Relaxed surfaces of ZrPdAu (Pnma)

Miller indices refer to the conventional cell with roughly a = 6.9 Å, b = 3.5 Å, c = 8.7 Å. A slab's termination, or an adsorbate's site, needn't be the most stable one. Unless it was free, the lattice is the bulk crystal's, which may come from another functional.

A (210) slab (12 Au, 12 Pd and 12 Zr atoms), relaxed in r2SCAN:
36
Lattice="8.6637 0 0 0 9.969 0 0 0 20.025" pbc="T T F"
Au 0.74 0.028 7.51
Zr 2.142 2.52 7.54
Au 5.049 2.497 7.525
Au 3.592 5.012 7.51
Zr 2.189 7.504 7.54
Au 7.946 7.481 7.525
Zr 6.548 4.981 7.558
Zr 6.448 9.966 7.558
Pd 3.577 0.017 7.711
Pd 7.878 2.505 7.692
Pd 0.755 5.002 7.711
Pd 5.118 7.49 7.692
Zr 2.203 0.025 10.013
Pd 5.158 0.014 10.042
Au 0.736 2.528 10.015
Pd 3.506 2.498 9.983
Zr 6.46 2.486 10.012
Zr 2.129 5.009 10.013
Au 5.068 4.968 10.01
Pd 7.838 4.998 10.042
Pd 0.826 7.482 9.983
Au 3.595 7.512 10.015
Zr 6.535 7.471 10.012
Au 7.927 9.952 10.01
Pd 0.786 0.006 12.333
Pd 5.086 2.494 12.314
Pd 3.546 4.99 12.333
Pd 7.909 7.478 12.314
Au 3.614 0.015 12.5
Zr 2.216 2.514 12.467
Au 7.924 2.483 12.515
Au 0.717 4.999 12.5
Zr 6.474 4.976 12.485
Zr 2.116 7.499 12.467
Au 5.072 7.468 12.515
Zr 6.521 9.96 12.485

A (210) slab with H added as an adsorbate (12 Au, 1 H, 12 Pd and 12 Zr atoms), relaxed in r2SCAN with the first 24 atoms held:
37
Lattice="8.6637 0 0 0 9.969 0 0 0 20.025" pbc="T T F"
Au 0.74 0.028 6.26
Zr 2.142 2.52 6.29
Au 5.049 2.497 6.275
Au 3.592 5.012 6.26
Zr 6.548 4.981 6.308
Zr 2.189 7.504 6.29
Au 7.946 7.481 6.275
Zr 6.448 9.966 6.308
Pd 7.878 2.505 6.442
Pd 5.118 7.49 6.442
Pd 3.577 0.017 6.461
Pd 0.755 5.002 6.461
Pd 3.506 2.498 8.733
Pd 0.826 7.482 8.733
Zr 2.203 0.025 8.763
Pd 5.158 0.014 8.792
Au 0.736 2.528 8.765
Zr 6.46 2.486 8.762
Zr 2.129 5.009 8.763
Au 5.068 4.968 8.76
Pd 7.838 4.998 8.792
Au 3.595 7.512 8.765
Zr 6.535 7.471 8.762
Au 7.927 9.952 8.76
Pd 0.781 0.025 11.084
Pd 5.1 2.483 11.128
Pd 3.545 5.044 11.14
Pd 7.914 7.48 11.062
Au 3.605 0.013 11.238
Zr 6.526 0.022 11.237
Zr 2.217 2.527 11.229
Au 0.708 5.007 11.245
Zr 6.468 4.985 11.236
Zr 2.112 7.495 11.221
Au 7.93 2.5 11.261
Au 5.083 7.493 11.251
H 3.966 3.533 12.145

A (210) slab with H added as an adsorbate (12 Au, 1 H, 12 Pd and 12 Zr atoms), relaxed in r2SCAN with the first 24 atoms held:
37
Lattice="8.6637 0 0 0 9.969 0 0 0 20.025" pbc="T T F"
Au 0.74 0.028 6.26
Zr 2.142 2.52 6.29
Au 5.049 2.497 6.275
Au 3.592 5.012 6.26
Zr 6.548 4.981 6.308
Zr 2.189 7.504 6.29
Au 7.946 7.481 6.275
Zr 6.448 9.966 6.308
Pd 7.878 2.505 6.442
Pd 5.118 7.49 6.442
Pd 3.577 0.017 6.461
Pd 0.755 5.002 6.461
Pd 3.506 2.498 8.733
Pd 0.826 7.482 8.733
Zr 2.203 0.025 8.763
Pd 5.158 0.014 8.792
Au 0.736 2.528 8.765
Zr 6.46 2.486 8.762
Zr 2.129 5.009 8.763
Au 5.068 4.968 8.76
Pd 7.838 4.998 8.792
Au 3.595 7.512 8.765
Zr 6.535 7.471 8.762
Au 7.927 9.952 8.76
Pd 5.089 2.489 11.057
Pd 3.564 4.957 11.143
Pd 7.915 7.465 11.072
Pd 0.782 9.967 11.082
Au 3.61 0.014 11.24
Zr 2.207 2.508 11.22
Au 0.716 4.988 11.242
Zr 6.49 4.957 11.231
Zr 2.109 7.488 11.221
Zr 6.529 9.961 11.236
Au 7.925 2.485 11.264
Au 5.111 7.496 11.314
H 3.786 6.455 12.201

A (210) slab with H added as an adsorbate (12 Au, 1 H, 12 Pd and 12 Zr atoms), relaxed in r2SCAN with the first 24 atoms held:
37
Lattice="8.6637 0 0 0 9.969 0 0 0 20.025" pbc="T T F"
Au 0.74 0.028 6.26
Zr 2.142 2.52 6.29
Au 5.049 2.497 6.275
Au 3.592 5.012 6.26
Zr 6.548 4.981 6.308
Zr 2.189 7.504 6.29
Au 7.946 7.481 6.275
Zr 6.448 9.966 6.308
Pd 7.878 2.505 6.442
Pd 5.118 7.49 6.442
Pd 3.577 0.017 6.461
Pd 0.755 5.002 6.461
Pd 3.506 2.498 8.733
Pd 0.826 7.482 8.733
Zr 2.203 0.025 8.763
Pd 5.158 0.014 8.792
Au 0.736 2.528 8.765
Zr 6.46 2.486 8.762
Zr 2.129 5.009 8.763
Au 5.068 4.968 8.76
Pd 7.838 4.998 8.792
Au 3.595 7.512 8.765
Zr 6.535 7.471 8.762
Au 7.927 9.952 8.76
Pd 0.781 0.01 11.077
Pd 5.087 2.486 11.054
Pd 3.547 4.979 11.143
Pd 7.926 7.485 11.065
Au 3.606 0.011 11.249
Zr 6.52 0.006 11.232
Zr 2.214 2.528 11.217
Au 0.721 5.007 11.246
Zr 6.482 4.975 11.247
Zr 2.102 7.507 11.212
Au 7.926 2.496 11.263
Au 5.114 7.528 11.336
H 4.747 5.777 12.236

A (210) slab with OH added as an adsorbate (12 Au, 1 H, 1 O, 12 Pd and 12 Zr atoms), relaxed in r2SCAN with the first 24 atoms held:
38
Lattice="8.6637 0 0 0 9.969 0 0 0 20.025" pbc="T T F"
Au 0.74 0.028 6.26
Zr 2.142 2.52 6.29
Au 5.049 2.497 6.275
Au 3.592 5.012 6.26
Zr 6.548 4.981 6.308
Zr 2.189 7.504 6.29
Au 7.946 7.481 6.275
Zr 6.448 9.966 6.308
Pd 7.878 2.505 6.442
Pd 5.118 7.49 6.442
Pd 3.577 0.017 6.461
Pd 0.755 5.002 6.461
Pd 3.506 2.498 8.733
Pd 0.826 7.482 8.733
Zr 2.203 0.025 8.763
Pd 5.158 0.014 8.792
Au 0.736 2.528 8.765
Zr 6.46 2.486 8.762
Zr 2.129 5.009 8.763
Au 5.068 4.968 8.76
Pd 7.838 4.998 8.792
Au 3.595 7.512 8.765
Zr 6.535 7.471 8.762
Au 7.927 9.952 8.76
Pd 0.778 0.004 11.085
Pd 5.071 2.483 11.05
Pd 3.52 4.991 11.073
Pd 7.897 7.479 11.058
Zr 2.208 2.498 11.205
Au 7.908 2.467 11.238
Au 0.71 4.997 11.223
Zr 2.103 7.51 11.202
Au 5.063 7.496 11.239
Zr 6.515 9.96 11.222
Au 3.606 0.009 11.254
Zr 6.434 4.974 11.559
O 6.37 4.973 13.459
H 6.417 5.016 14.412
